Relaxed point defects in Pt5ThSi (P4/mmm)

Each is one defect in a periodic cell, named by the atoms that it adds and removes. Nearby atoms may have rearranged, and its site needn't be the most stable one. Unless it was free, the lattice is the bulk crystal's, which may come from another functional.

One Pt vacancy (Pt39Si8Th8), relaxed in r2SCAN:
55
Lattice="0 -8.21 7.2238 -8.21 0 7.2238 -16.4199 -16.4199 14.4475" pbc="T T T"
Si -4.105 -4.105 3.612
Si 0 -4.105 3.612
Si -4.105 0 3.612
Pt -2.051 -4.121 5.044
Pt -4.121 -2.051 5.044
Pt -8.21 -8.21 7.224
Pt -4.087 -8.21 7.224
Th -1.988 -6.222 7.224
Th -6.145 -6.145 7.224
Pt -8.21 -4.087 7.224
Pt -4.105 -4.105 7.224
Th -6.222 -1.988 7.224
Pt -8.21 -10.263 9.389
Pt -4.089 -10.261 9.404
Pt -10.263 -8.21 9.389
Pt -6.157 -8.21 9.389
Pt -8.21 -6.157 9.389
Pt -10.261 -4.089 9.404
Si -12.315 -12.315 10.836
Si -8.21 -12.315 10.836
Si -12.315 -8.21 10.836
Si -8.21 -8.21 10.83
Pt -8.21 -10.252 12.245
Pt -10.252 -8.21 12.245
Pt -6.168 -8.21 12.245
Pt -8.21 -6.168 12.245
Pt -10.261 -12.298 12.267
Pt -6.159 -12.298 12.267
Pt -12.298 -10.261 12.267
Pt -12.298 -6.159 12.267
Pt -12.333 -16.42 14.448
Th -14.432 -14.432 14.448
Th -10.275 -14.354 14.448
Pt -16.42 -12.333 14.448
Pt -12.315 -12.315 14.448
Th -14.354 -10.275 14.448
Th -10.198 -10.198 14.448
Pt -16.42 -18.462 16.65
Pt -12.331 -18.471 16.628
Pt -18.462 -16.42 16.65
Pt -14.378 -16.42 16.65
Pt -16.42 -14.378 16.65
Pt -12.331 -14.369 16.628
Pt -18.471 -12.331 16.628
Pt -14.369 -12.331 16.628
Si -16.42 -16.42 18.065
Pt -14.369 -20.541 19.491
Pt -16.42 -18.473 19.506
Pt -18.473 -16.42 19.506
Pt -14.367 -16.42 19.506
Pt -20.541 -14.369 19.491
Pt -16.42 -14.367 19.506
Th -18.485 -18.485 21.671
Pt -20.508 -22.579 23.851
Pt -22.579 -20.508 23.851
